Relaxed crystal structures

Cu2ZnGeS4 (I-42m), relaxed in r2SCANh:
{"group": "I-42m", "cell": {"a": 5.277, "c": 10.638}, "sites": [["Cu", "4d", 0, 0.5, 0.25], ["Zn", "2a", 0, 0, 0], ["Ge", "2b", 0, 0, 0.5], ["S", "8i", 0.241, 0.241, 0.3742]]}

Ag2ZnGeS4 (I-4), relaxed in r2SCANh:
{"group": "I-4", "cell": {"a": 5.748, "c": 10.396}, "sites": [["Ag", "2a", 0, 0, 0], ["Ag", "2c", 0, 0.5, 0.25], ["Zn", "2b", 0, 0, 0.5], ["Ge", "2d", 0, 0.5, 0.75], ["S", "8g", 0.2088, 0.2607, 0.6278]]}

Ag2MgGeSe4 (I-4), relaxed in r2SCANh:
{"group": "I-4", "cell": {"a": 6.029, "c": 11.346}, "sites": [["Ag", "2a", 0, 0, 0], ["Ag", "2c", 0, 0.5, 0.25], ["Mg", "2b", 0, 0, 0.5], ["Ge", "2d", 0, 0.5, 0.75], ["Se", "8g", 0.2225, 0.2676, 0.6304]]}

Ag2MgGeSe4 (Pc), relaxed in r2SCANh:
{"group": "Pn", "cell": {"a": 8.395, "b": 7.152, "c": 6.878, "beta": 90.15}, "sites": [["Ag", "2a", 0.25, 0.3242, 0], ["Ag", "2a", -0.0021, 0.8501, -0.0177], ["Mg", "2a", 0.7398, 0.3172, -0.0121], ["Ge", "2a", 0.4947, 0.8209, -0.0151], ["Se", "2a", 0.4918, 0.8102, 0.3283], ["Se", "2a", -0.0031, 0.8682, 0.3698], ["Se", "2a", 0.228, 0.3355, 0.3804], ["Se", "2a", 0.7628, 0.3259, 0.3637]]}
